Relaxed point defects in TaNb2W2 (Cmcm)

Each is one defect in a periodic cell, named by the atoms that it adds and removes. Nearby atoms may have rearranged, and its site needn't be the most stable one. Unless it was free, the lattice is the bulk crystal's, which may come from another functional.

Ba in place of one Ta atom (BaNb24Ta11W24), relaxed in r2SCAN:
60
Lattice="-9.7071 0 0 3.2357 0 9.198 8.0893 11.445 0" pbc="T T T"
W -8.055 1.081 1.145
W -4.853 1.111 1.149
Ta -6.422 3.358 1.149
Nb -4.854 5.778 1.15
Nb 1.649 5.836 1.146
W -0.002 8.046 1.15
W 3.241 8.03 1.146
Nb 1.621 10.293 1.147
W -1.65 1.078 1.154
Ta -3.287 3.356 1.151
Ba 0.002 3.608 1.152
Nb -1.658 5.839 1.151
W -3.24 8.037 1.153
Nb -1.617 10.302 1.151
Nb 4.851 10.29 1.151
Nb -3.233 1.12 3.45
Nb 3.237 5.669 3.442
Nb -6.471 1.123 3.451
Nb 0.001 1.119 3.456
W -4.853 3.397 3.458
W -1.66 3.405 3.506
W 1.66 3.406 3.508
Nb -3.24 5.666 3.455
Nb -0.003 5.714 3.519
Ta -1.624 8.074 3.461
Ta 1.622 8.075 3.452
Ta 4.85 8.058 3.452
W 0 10.311 3.454
W 3.235 10.305 3.452
W 6.474 10.302 3.456
W -4.852 1.114 5.744
Ta -3.235 3.373 5.75
Ta 3.24 3.372 5.743
Nb 1.615 5.789 5.75
Nb 4.856 5.781 5.729
W 0 8.038 5.749
W 3.235 8.034 5.747
Nb 4.853 10.294 5.744
Nb 8.09 10.301 5.748
W -1.614 1.114 5.752
W 1.619 1.115 5.75
Ta -0.001 3.372 5.755
Nb -1.62 5.783 5.769
W 6.471 8.035 5.75
Nb 1.618 10.307 5.753
Nb -3.236 1.122 8.045
Nb 0.003 1.121 8.049
Nb 3.238 1.118 8.044
W -1.619 3.397 8.038
W 1.576 3.405 7.99
W 4.894 3.403 7.993
Nb 3.234 5.712 7.977
Nb 6.474 5.667 8.045
Ta 1.613 8.075 8.043
Ta 4.858 8.071 8.037
Ta 8.088 8.061 8.045
W 3.237 10.309 8.04
W 6.472 10.305 8.042
W 9.709 10.303 8.047
Nb -0.004 5.668 8.055

Ba in place of one Nb atom (BaNb23Ta12W24), relaxed in r2SCAN:
60
Lattice="-9.7071 0 0 3.2357 0 9.198 8.0893 11.445 0" pbc="T T T"
W -4.85 1.125 1.147
Ta -6.437 3.322 1.147
Ta -3.235 3.372 1.15
Nb -4.835 5.779 1.148
Ba 1.598 5.779 1.146
W 3.279 8.118 1.146
Nb 1.615 10.324 1.149
Nb 4.86 10.318 1.147
W -8.089 1.122 1.151
W -1.619 1.129 1.152
Ta -0.026 3.317 1.155
Nb -1.64 5.774 1.15
W -3.237 8.036 1.15
W -0.048 8.109 1.153
Nb -1.623 10.313 1.152
W -4.852 3.408 3.449
Nb -3.239 5.669 3.438
Ta 4.85 8.074 3.45
Nb -6.465 1.13 3.463
Nb -3.234 1.143 3.454
Nb -0.002 1.126 3.462
W -1.615 3.402 3.455
W 1.622 3.37 3.479
Nb -0.03 5.651 3.512
Nb 3.267 5.652 3.501
Ta -1.622 8.071 3.456
Ta 1.616 8.101 3.474
W 0 10.324 3.464
W 3.237 10.33 3.454
W 6.472 10.317 3.451
W -1.617 1.127 5.747
W 1.618 1.127 5.749
Ta -3.231 3.378 5.737
Ta 3.241 3.373 5.749
Nb -1.618 5.778 5.749
Nb 1.613 5.773 5.745
W 3.234 8.04 5.747
W 6.471 8.04 5.741
Nb 4.853 10.307 5.744
W -4.852 1.13 5.752
Ta 0.002 3.376 5.76
Nb 4.858 5.778 5.751
W -0.003 8.039 5.758
Nb 1.617 10.303 5.75
Nb 8.088 10.307 5.752
Nb -3.231 1.132 8.034
Nb 0.003 1.143 8.042
Nb 3.231 1.125 8.041
W -1.617 3.407 8.043
W 1.621 3.404 8.049
W 4.858 3.37 8.02
Nb 6.503 5.649 7.99
Nb 3.204 5.654 7.99
Ta 1.617 8.069 8.046
Ta 4.85 8.103 8.023
Ta 8.089 8.076 8.043
W 3.236 10.323 8.038
W 6.471 10.331 8.036
W 9.707 10.315 8.048
Nb 0.001 5.666 8.059

Ba in place of one W atom (BaNb24Ta12W23), relaxed in r2SCAN:
60
Lattice="-9.7071 0 0 3.2357 0 9.198 8.0893 11.445 0" pbc="T T T"
Ta -6.453 3.36 1.149
Nb 1.712 5.691 1.149
Nb -4.85 5.77 1.149
Ba 0 7.746 1.145
W 3.283 8.064 1.149
Nb 1.647 10.352 1.146
W -8.086 1.134 1.151
W -4.852 1.134 1.15
W -1.607 1.139 1.153
Ta -3.245 3.358 1.154
Ta 0.01 3.375 1.152
Nb -1.698 5.681 1.158
W -3.274 8.059 1.154
Nb 4.857 10.329 1.151
Nb -1.648 10.353 1.156
Nb 3.247 5.667 3.449
W 3.241 10.341 3.449
Nb -6.468 1.157 3.458
Nb -3.231 1.15 3.46
Nb 0.004 1.152 3.459
W -4.85 3.417 3.453
W -1.614 3.404 3.464
W 1.624 3.411 3.461
Nb -3.234 5.661 3.459
Nb 0.01 5.65 3.509
Ta -1.679 8.097 3.53
Ta 1.695 8.093 3.533
Ta 4.857 8.077 3.457
W 0.003 10.342 3.461
W 6.478 10.337 3.453
W 1.621 1.14 5.744
Ta -3.231 3.38 5.748
Nb 4.86 5.769 5.726
W 3.246 8.05 5.75
W 6.476 8.047 5.749
Nb 1.62 10.336 5.75
Nb 4.855 10.331 5.739
W -4.851 1.143 5.756
W -1.615 1.143 5.752
Ta 0.005 3.385 5.751
Ta 3.24 3.387 5.752
Nb -1.614 5.769 5.774
Nb 1.622 5.767 5.752
W -0.001 8.046 5.752
Nb 8.093 10.33 5.76
Nb -3.234 1.156 8.041
Nb 0.006 1.151 8.042
Nb 3.238 1.153 8.042
W -1.613 3.416 8.046
W 1.62 3.404 8.043
W 4.86 3.41 8.037
Nb 3.242 5.649 7.993
Nb 6.48 5.667 8.041
Ta 1.548 8.094 7.97
Ta 4.925 8.099 7.968
Ta 8.093 8.079 8.043
W 3.238 10.342 8.039
W 6.473 10.342 8.047
W 9.71 10.339 8.05
Nb 0 5.661 8.053
